Relaxed surfaces of AlTaO4 (Pbcn)

Miller indices refer to the conventional cell with roughly a = 4.5 Å, b = 11.3 Å, c = 4.8 Å. A slab's termination, or an adsorbate's site, needn't be the most stable one. Unless it was free, the lattice is the bulk crystal's, which may come from another functional.

A (001) slab (8 Al, 32 O and 8 Ta atoms), relaxed in r2SCAN:
48
Lattice="4.4727 0 0 0 11.2864 0 0 0 23.684" pbc="T T F"
O 0.492 2.243 7.318
O 1.745 7.886 7.318
O 1.121 5.103 7.447
O 1.116 10.746 7.447
Al 0.089 0.767 8.263
Ta 0.172 3.794 8.315
Al 2.147 6.41 8.263
Ta 2.064 9.437 8.315
O 3.209 5.003 8.939
O 3.5 10.646 8.939
O 3.329 2.076 9.093
O 3.38 7.72 9.093
O 1.018 0.688 9.843
O 1.219 6.331 9.843
O 1.196 3.569 9.873
O 1.041 9.212 9.873
Al 2.269 4.936 10.609
Al 4.44 10.579 10.609
Ta 2.305 1.883 10.669
Ta 4.405 7.526 10.669
O 3.215 3.53 11.416
O 3.494 9.173 11.416
O 3.427 0.61 11.495
O 3.282 6.253 11.495
O 1.19 5.034 12.189
O 1.046 10.677 12.189
O 0.978 2.114 12.268
O 1.258 7.757 12.268
Ta 0.068 3.761 13.015
Ta 2.168 9.404 13.015
Al 0.033 0.708 13.075
Al 2.204 6.351 13.075
O 3.432 2.074 13.811
O 3.254 4.955 13.841
O 3.277 7.717 13.811
O 3.455 10.598 13.841
O 1.093 3.567 14.591
O 1.144 9.21 14.591
O 0.973 0.641 14.744
O 1.263 6.284 14.744
Ta 2.409 1.849 15.369
Al 2.326 4.877 15.421
Ta 4.301 7.492 15.369
Al 4.383 10.52 15.421
O 3.357 0.541 16.236
O 3.352 6.184 16.236
O 2.728 3.4 16.366
O 3.981 9.043 16.366

A (001) slab with OH added as an adsorbate (16 Al, 1 H, 65 O and 16 Ta atoms, net moment 1 μB), relaxed in r2SCAN with the first 48 atoms held:
98
Lattice="8.9455 0 0 0 11.2864 0 0 0 23.684" pbc="T T F"
O 0.492 2.243 6.068
O 4.964 2.243 6.068
O 1.745 7.886 6.068
O 6.217 7.886 6.068
O 1.121 5.103 6.197
O 5.593 5.103 6.197
O 1.116 10.746 6.197
O 5.589 10.746 6.197
Al 0.089 0.767 7.013
Al 4.562 0.767 7.013
Al 2.147 6.41 7.013
Al 6.62 6.41 7.013
Ta 0.172 3.794 7.065
Ta 4.645 3.794 7.065
Ta 2.064 9.437 7.065
Ta 6.537 9.437 7.065
O 3.209 5.003 7.689
O 7.682 5.003 7.689
O 3.5 10.646 7.689
O 7.973 10.646 7.689
O 3.329 2.076 7.843
O 7.802 2.076 7.843
O 3.38 7.72 7.843
O 7.853 7.72 7.843
O 1.018 0.688 8.593
O 5.491 0.688 8.593
O 1.196 3.569 8.623
O 5.668 3.569 8.623
O 1.219 6.331 8.593
O 5.691 6.331 8.593
O 1.041 9.212 8.623
O 5.513 9.212 8.623
Ta 2.305 1.883 9.419
Ta 6.777 1.883 9.419
Al 2.269 4.936 9.359
Al 6.742 4.936 9.359
Ta 4.405 7.526 9.419
Ta 8.877 7.526 9.419
Al 4.44 10.579 9.359
Al 8.913 10.579 9.359
O 3.427 0.61 10.245
O 7.9 0.61 10.245
O 3.215 3.53 10.166
O 7.687 3.53 10.166
O 3.282 6.253 10.245
O 7.755 6.253 10.245
O 3.494 9.173 10.166
O 7.967 9.173 10.166
O 1.206 5.028 10.933
O 5.662 5.038 10.949
O 1.041 10.677 10.935
O 0.968 2.118 10.99
O 5.432 2.124 11.029
O 1.289 7.785 10.982
O 5.754 7.754 10.996
O 5.505 10.67 10.986
Ta 0.036 3.774 11.728
Al 0.029 0.723 11.823
Al 4.49 0.731 11.838
Ta 4.479 3.814 11.779
Al 2.241 6.348 11.803
Al 6.724 6.367 11.821
Ta 2.17 9.414 11.753
Ta 6.676 9.396 11.765
O 7.819 2.039 12.516
O 3.329 7.772 12.541
O 3.392 2.128 12.577
O 7.706 4.942 12.595
O 7.847 7.672 12.592
O 3.422 10.645 12.631
O 7.94 10.603 12.595
O 3.253 4.99 12.666
O 0.885 3.422 13.334
O 1.298 6.368 13.334
O 1.15 9.171 13.349
O 5.525 3.547 13.357
O 5.797 9.045 13.359
O 0.968 0.668 13.462
O 5.75 6.298 13.463
O 5.347 0.664 13.6
Ta 6.863 1.843 14.108
Ta 2.259 2.11 14.077
Al 6.684 4.798 14.103
Ta 4.403 7.726 14.065
Ta 8.872 7.51 14.193
Al 8.871 10.564 14.165
Al 4.069 10.846 14.313
Al 2.279 5.314 14.504
O 7.458 6.279 14.926
O 7.828 0.555 14.987
O 3.102 0.794 15.109
O 7.199 3.399 15.101
O 2.585 3.658 15.093
O 3.562 6.421 15.064
O 8.502 9.076 15.126
O 3.975 9.269 15.061
O 0.893 6.204 15.597
H 0.594 6.031 16.494

A (001) slab with OH added as an adsorbate (16 Al, 1 H, 65 O and 16 Ta atoms, net moment 1 μB), relaxed in r2SCAN with the first 48 atoms held:
98
Lattice="8.9455 0 0 0 11.2864 0 0 0 23.684" pbc="T T F"
O 0.492 2.243 6.068
O 4.964 2.243 6.068
O 1.745 7.886 6.068
O 6.217 7.886 6.068
O 1.121 5.103 6.197
O 5.593 5.103 6.197
O 1.116 10.746 6.197
O 5.589 10.746 6.197
Al 0.089 0.767 7.013
Al 4.562 0.767 7.013
Al 2.147 6.41 7.013
Al 6.62 6.41 7.013
Ta 0.172 3.794 7.065
Ta 4.645 3.794 7.065
Ta 2.064 9.437 7.065
Ta 6.537 9.437 7.065
O 3.209 5.003 7.689
O 7.682 5.003 7.689
O 3.5 10.646 7.689
O 7.973 10.646 7.689
O 3.329 2.076 7.843
O 7.802 2.076 7.843
O 3.38 7.72 7.843
O 7.853 7.72 7.843
O 1.018 0.688 8.593
O 5.491 0.688 8.593
O 1.196 3.569 8.623
O 5.668 3.569 8.623
O 1.219 6.331 8.593
O 5.691 6.331 8.593
O 1.041 9.212 8.623
O 5.513 9.212 8.623
Ta 2.305 1.883 9.419
Ta 6.777 1.883 9.419
Al 2.269 4.936 9.359
Al 6.742 4.936 9.359
Ta 4.405 7.526 9.419
Ta 8.877 7.526 9.419
Al 4.44 10.579 9.359
Al 8.913 10.579 9.359
O 3.427 0.61 10.245
O 7.9 0.61 10.245
O 3.215 3.53 10.166
O 7.687 3.53 10.166
O 3.282 6.253 10.245
O 7.755 6.253 10.245
O 3.494 9.173 10.166
O 7.967 9.173 10.166
O 1.191 5.032 10.946
O 1.048 10.671 10.915
O 0.971 2.128 11.004
O 5.46 2.102 11.025
O 5.657 4.994 10.958
O 1.26 7.766 11.007
O 5.727 7.753 11.019
O 5.506 10.682 10.959
Ta 6.65 9.406 11.731
Al 0.059 0.709 11.815
Al 4.436 0.744 11.837
Ta 4.505 3.706 11.818
Ta 0.077 3.757 11.766
Al 6.659 6.326 11.819
Al 2.209 6.369 11.809
Ta 2.177 9.417 11.757
O 3.423 2.094 12.592
O 7.915 2.078 12.57
O 3.268 5.002 12.574
O 7.746 4.95 12.599
O 3.286 7.735 12.551
O 7.743 7.709 12.551
O 3.472 10.58 12.6
O 7.916 10.605 12.575
O 1.144 9.192 13.326
O 5.651 9.204 13.347
O 1.021 0.614 13.404
O 1.114 3.537 13.381
O 5.605 3.565 13.374
O 5.426 0.657 13.533
O 1.263 6.297 13.473
O 5.741 6.279 13.505
Ta 6.896 1.89 14.125
Al 2.369 4.957 14.149
Ta 4.317 7.509 14.104
Ta 8.772 7.509 14.105
Al 4.471 10.452 14.123
Al 8.889 10.53 14.121
Al 6.818 4.887 14.179
Ta 2.28 1.962 14.313
O 3.635 0.615 14.953
O 7.855 0.553 14.973
O 2.94 3.542 15.027
O 7.837 6.196 14.988
O 3.336 6.263 15.002
O 7.258 3.41 15.13
O 3.993 9.057 15.115
O 8.455 9.07 15.089
O 1.291 1.574 15.899
H 0.42 1.15 15.975

A (001) slab with OH added as an adsorbate (16 Al, 1 H, 65 O and 16 Ta atoms, net moment 1 μB), relaxed in r2SCAN with the first 48 atoms held:
98
Lattice="8.9455 0 0 0 11.2864 0 0 0 23.684" pbc="T T F"
O 0.492 2.243 6.068
O 4.964 2.243 6.068
O 1.745 7.886 6.068
O 6.217 7.886 6.068
O 1.121 5.103 6.197
O 5.593 5.103 6.197
O 1.116 10.746 6.197
O 5.589 10.746 6.197
Al 0.089 0.767 7.013
Al 4.562 0.767 7.013
Al 2.147 6.41 7.013
Al 6.62 6.41 7.013
Ta 0.172 3.794 7.065
Ta 4.645 3.794 7.065
Ta 2.064 9.437 7.065
Ta 6.537 9.437 7.065
O 3.209 5.003 7.689
O 7.682 5.003 7.689
O 3.5 10.646 7.689
O 7.973 10.646 7.689
O 3.329 2.076 7.843
O 7.802 2.076 7.843
O 3.38 7.72 7.843
O 7.853 7.72 7.843
O 1.018 0.688 8.593
O 5.491 0.688 8.593
O 1.196 3.569 8.623
O 5.668 3.569 8.623
O 1.219 6.331 8.593
O 5.691 6.331 8.593
O 1.041 9.212 8.623
O 5.513 9.212 8.623
Ta 2.305 1.883 9.419
Ta 6.777 1.883 9.419
Al 2.269 4.936 9.359
Al 6.742 4.936 9.359
Ta 4.405 7.526 9.419
Ta 8.877 7.526 9.419
Al 4.44 10.579 9.359
Al 8.913 10.579 9.359
O 3.427 0.61 10.245
O 7.9 0.61 10.245
O 3.215 3.53 10.166
O 7.687 3.53 10.166
O 3.282 6.253 10.245
O 7.755 6.253 10.245
O 3.494 9.173 10.166
O 7.967 9.173 10.166
O 5.659 5.029 10.917
O 1.037 10.672 10.929
O 0.987 2.115 10.991
O 5.423 2.134 11.004
O 1.219 5.025 10.967
O 1.267 7.731 11.019
O 5.737 7.792 10.968
O 5.47 10.659 10.993
Ta 4.528 3.748 11.712
Ta 0.034 3.764 11.742
Ta 2.165 9.389 11.72
Al 0.054 0.703 11.848
Al 2.234 6.337 11.843
Al 6.666 6.394 11.77
Ta 6.694 9.444 11.799
Al 4.437 0.653 11.908
O 7.85 2.046 12.49
O 3.415 2.15 12.533
O 3.329 7.732 12.519
O 7.831 7.702 12.462
O 3.29 4.962 12.628
O 7.728 4.986 12.557
O 3.311 10.624 12.732
O 7.979 10.607 12.662
O 1.207 9.131 13.331
O 5.466 0.758 13.382
O 0.869 3.44 13.362
O 5.62 3.605 13.356
O 5.75 6.338 13.381
O 5.804 9.038 13.368
O 1.015 0.701 13.472
O 1.397 6.316 13.595
Ta 6.797 1.807 14.016
Ta 2.298 2.153 14.048
Ta 4.434 7.75 14.024
Al 6.767 5.035 14.101
Ta 8.788 7.512 14.051
Al 2.662 5.222 14.321
Al 8.893 10.611 14.364
Al 2.921 10.56 14.575
O 7.788 0.644 15.017
O 7.862 6.183 14.95
O 8.312 8.996 15.027
O 3.244 0.931 15.054
O 6.805 3.516 15.131
O 2.671 3.671 15.094
O 3.731 6.365 15.082
O 3.773 9.141 15.083
O 1.376 10.533 15.546
H 1.268 9.823 16.183

A (001) slab (16 Al, 64 O and 16 Ta atoms), relaxed in r2SCAN with the first 48 atoms held:
96
Lattice="8.9455 0 0 0 11.2864 0 0 0 23.684" pbc="T T F"
O 0.492 2.243 6.068
O 4.964 2.243 6.068
O 1.745 7.886 6.068
O 6.217 7.886 6.068
O 1.121 5.103 6.197
O 5.593 5.103 6.197
O 1.116 10.746 6.197
O 5.589 10.746 6.197
Al 0.089 0.767 7.013
Al 4.562 0.767 7.013
Al 2.147 6.41 7.013
Al 6.62 6.41 7.013
Ta 0.172 3.794 7.065
Ta 4.645 3.794 7.065
Ta 2.064 9.437 7.065
Ta 6.537 9.437 7.065
O 3.209 5.003 7.689
O 7.682 5.003 7.689
O 3.5 10.646 7.689
O 7.973 10.646 7.689
O 3.329 2.076 7.843
O 7.802 2.076 7.843
O 3.38 7.72 7.843
O 7.853 7.72 7.843
O 1.018 0.688 8.593
O 5.491 0.688 8.593
O 1.196 3.569 8.623
O 5.668 3.569 8.623
O 1.219 6.331 8.593
O 5.691 6.331 8.593
O 1.041 9.212 8.623
O 5.513 9.212 8.623
Ta 2.305 1.883 9.419
Ta 6.777 1.883 9.419
Al 2.269 4.936 9.359
Al 6.742 4.936 9.359
Ta 4.405 7.526 9.419
Ta 8.877 7.526 9.419
Al 4.44 10.579 9.359
Al 8.913 10.579 9.359
O 3.427 0.61 10.245
O 7.9 0.61 10.245
O 3.215 3.53 10.166
O 7.687 3.53 10.166
O 3.282 6.253 10.245
O 7.755 6.253 10.245
O 3.494 9.173 10.166
O 7.967 9.173 10.166
O 5.666 5.031 10.933
O 1.043 10.674 10.933
O 0.968 2.112 10.986
O 5.437 2.118 11.033
O 1.205 5.042 10.965
O 1.272 7.761 11.033
O 5.742 7.755 10.985
O 5.504 10.685 10.965
Ta 0.044 3.765 11.747
Ta 6.665 9.408 11.747
Al 0.024 0.719 11.819
Al 4.488 0.711 11.844
Ta 4.538 3.773 11.765
Al 2.22 6.354 11.844
Al 6.685 6.363 11.819
Ta 2.17 9.416 11.766
O 7.83 2.055 12.521
O 7.824 7.698 12.521
O 3.406 2.104 12.571
O 3.263 4.983 12.633
O 7.728 4.964 12.587
O 3.302 7.747 12.571
O 3.446 10.626 12.633
O 7.926 10.608 12.587
O 0.947 3.417 13.327
O 5.548 3.586 13.346
O 5.763 9.059 13.327
O 1.16 9.23 13.346
O 0.96 0.661 13.455
O 5.747 6.303 13.453
O 5.368 0.665 13.591
O 1.34 6.308 13.592
Ta 6.867 1.872 14.117
Ta 2.283 2.03 14.072
Ta 8.786 7.515 14.117
Ta 4.425 7.673 14.071
Al 6.798 4.91 14.164
Al 8.856 10.553 14.165
Al 2.57 5.138 14.308
Al 4.138 10.782 14.307
O 7.836 0.575 14.978
O 7.815 6.219 14.977
O 3.134 0.721 15.088
O 7.2 3.424 15.101
O 2.679 3.575 15.086
O 3.576 6.363 15.088
O 8.453 9.067 15.102
O 4.028 9.218 15.084

A (001) slab (16 Al, 64 O and 16 Ta atoms), relaxed in HSE06+D4 with the first 48 atoms held:
96
Lattice="8.9455 0 0 0 11.2864 0 0 0 23.684" pbc="T T F"
O 0.492 2.243 6.068
O 4.964 2.243 6.068
O 1.745 7.886 6.068
O 6.217 7.886 6.068
O 1.121 5.103 6.197
O 5.593 5.103 6.197
O 1.116 10.746 6.197
O 5.589 10.746 6.197
Al 0.089 0.767 7.013
Al 4.562 0.767 7.013
Al 2.147 6.41 7.013
Al 6.62 6.41 7.013
Ta 0.172 3.794 7.065
Ta 4.645 3.794 7.065
Ta 2.064 9.437 7.065
Ta 6.537 9.437 7.065
O 3.209 5.003 7.689
O 7.682 5.003 7.689
O 3.5 10.646 7.689
O 7.973 10.646 7.689
O 3.329 2.076 7.843
O 7.802 2.076 7.843
O 3.38 7.72 7.843
O 7.853 7.72 7.843
O 1.018 0.688 8.593
O 5.491 0.688 8.593
O 1.196 3.569 8.623
O 5.668 3.569 8.623
O 1.219 6.331 8.593
O 5.691 6.331 8.593
O 1.041 9.212 8.623
O 5.513 9.212 8.623
Ta 2.305 1.883 9.419
Ta 6.777 1.883 9.419
Al 2.269 4.936 9.359
Al 6.742 4.936 9.359
Ta 4.405 7.526 9.419
Ta 8.877 7.526 9.419
Al 4.44 10.579 9.359
Al 8.913 10.579 9.359
O 3.427 0.61 10.245
O 7.9 0.61 10.245
O 3.215 3.53 10.166
O 7.687 3.53 10.166
O 3.282 6.253 10.245
O 7.755 6.253 10.245
O 3.494 9.173 10.166
O 7.967 9.173 10.166
O 1.189 5.036 10.926
O 5.662 5.036 10.926
O 1.047 10.68 10.926
O 5.52 10.68 10.926
O 0.98 2.118 10.998
O 5.453 2.118 10.998
O 1.256 7.761 10.998
O 5.729 7.761 10.998
Ta 0.067 3.764 11.744
Ta 4.54 3.764 11.744
Ta 2.169 9.407 11.744
Ta 6.642 9.407 11.744
Al 0.036 0.712 11.804
Al 4.508 0.712 11.804
Al 2.201 6.355 11.804
Al 6.673 6.355 11.804
O 3.438 2.081 12.533
O 7.911 2.081 12.533
O 3.271 7.724 12.533
O 7.743 7.724 12.533
O 3.258 4.956 12.563
O 7.731 4.956 12.563
O 3.451 10.599 12.563
O 7.924 10.599 12.563
O 1.095 3.562 13.31
O 5.568 3.562 13.31
O 1.141 9.205 13.31
O 5.614 9.205 13.31
O 0.973 0.642 13.464
O 5.446 0.642 13.464
O 1.264 6.285 13.464
O 5.736 6.285 13.464
Ta 2.406 1.857 14.079
Ta 6.878 1.857 14.079
Al 2.332 4.883 14.134
Al 6.804 4.883 14.134
Ta 4.303 7.501 14.079
Ta 8.776 7.501 14.079
Al 4.378 10.526 14.134
Al 8.85 10.526 14.134
O 3.35 0.55 14.941
O 7.823 0.55 14.941
O 3.359 6.193 14.941
O 7.831 6.193 14.941
O 2.729 3.403 15.072
O 7.202 3.403 15.072
O 3.98 9.047 15.072
O 8.453 9.047 15.072

A (001) slab with OH added as an adsorbate (16 Al, 1 H, 65 O and 16 Ta atoms, net moment 1 μB), relaxed in HSE06+D4 with the first 48 atoms held:
98
Lattice="8.9455 0 0 0 11.2864 0 0 0 23.684" pbc="T T F"
O 0.492 2.243 6.068
O 4.964 2.243 6.068
O 1.745 7.886 6.068
O 6.217 7.886 6.068
O 1.121 5.103 6.197
O 5.593 5.103 6.197
O 1.116 10.746 6.197
O 5.589 10.746 6.197
Al 0.089 0.767 7.013
Al 4.562 0.767 7.013
Al 2.147 6.41 7.013
Al 6.62 6.41 7.013
Ta 0.172 3.794 7.065
Ta 4.645 3.794 7.065
Ta 2.064 9.437 7.065
Ta 6.537 9.437 7.065
O 3.209 5.003 7.689
O 7.682 5.003 7.689
O 3.5 10.646 7.689
O 7.973 10.646 7.689
O 3.329 2.076 7.843
O 7.802 2.076 7.843
O 3.38 7.72 7.843
O 7.853 7.72 7.843
O 1.018 0.688 8.593
O 5.491 0.688 8.593
O 1.196 3.569 8.623
O 5.668 3.569 8.623
O 1.219 6.331 8.593
O 5.691 6.331 8.593
O 1.041 9.212 8.623
O 5.513 9.212 8.623
Ta 2.305 1.883 9.419
Ta 6.777 1.883 9.419
Al 2.269 4.936 9.359
Al 6.742 4.936 9.359
Ta 4.405 7.526 9.419
Ta 8.877 7.526 9.419
Al 4.44 10.579 9.359
Al 8.913 10.579 9.359
O 3.427 0.61 10.245
O 7.9 0.61 10.245
O 3.215 3.53 10.166
O 7.687 3.53 10.166
O 3.282 6.253 10.245
O 7.755 6.253 10.245
O 3.494 9.173 10.166
O 7.967 9.173 10.166
O 1.205 5.028 10.919
O 5.661 5.042 10.937
O 1.043 10.678 10.924
O 0.97 2.121 10.969
O 5.432 2.13 11.008
O 1.289 7.789 10.958
O 5.754 7.76 10.975
O 5.505 10.674 10.973
Ta 0.034 3.778 11.707
Ta 2.173 9.415 11.729
Ta 6.676 9.402 11.742
Al 0.032 0.727 11.803
Al 4.49 0.738 11.816
Ta 4.473 3.823 11.757
Al 2.24 6.351 11.779
Al 6.721 6.374 11.806
O 7.821 2.045 12.485
O 3.326 7.779 12.511
O 3.394 2.139 12.551
O 7.71 4.946 12.569
O 3.255 4.993 12.638
O 7.846 7.679 12.569
O 3.413 10.649 12.602
O 7.939 10.605 12.568
O 0.878 3.407 13.301
O 5.524 3.545 13.323
O 1.299 6.371 13.297
O 5.8 9.042 13.323
O 1.149 9.151 13.315
O 0.965 0.669 13.439
O 5.759 6.307 13.437
O 5.341 0.67 13.563
Ta 2.256 2.121 14.041
Ta 4.411 7.728 14.022
Ta 6.852 1.856 14.064
Al 6.677 4.803 14.059
Ta 8.897 7.538 14.145
Al 8.855 10.584 14.136
Al 4.063 10.853 14.276
Al 2.282 5.334 14.471
O 7.809 0.571 14.944
O 7.462 6.29 14.894
O 2.577 3.672 15.045
O 3.566 6.435 15.021
O 3.981 9.272 15.01
O 3.099 0.806 15.064
O 7.191 3.406 15.055
O 8.513 9.091 15.086
O 0.89 6.237 15.549
H 0.606 6.08 16.45
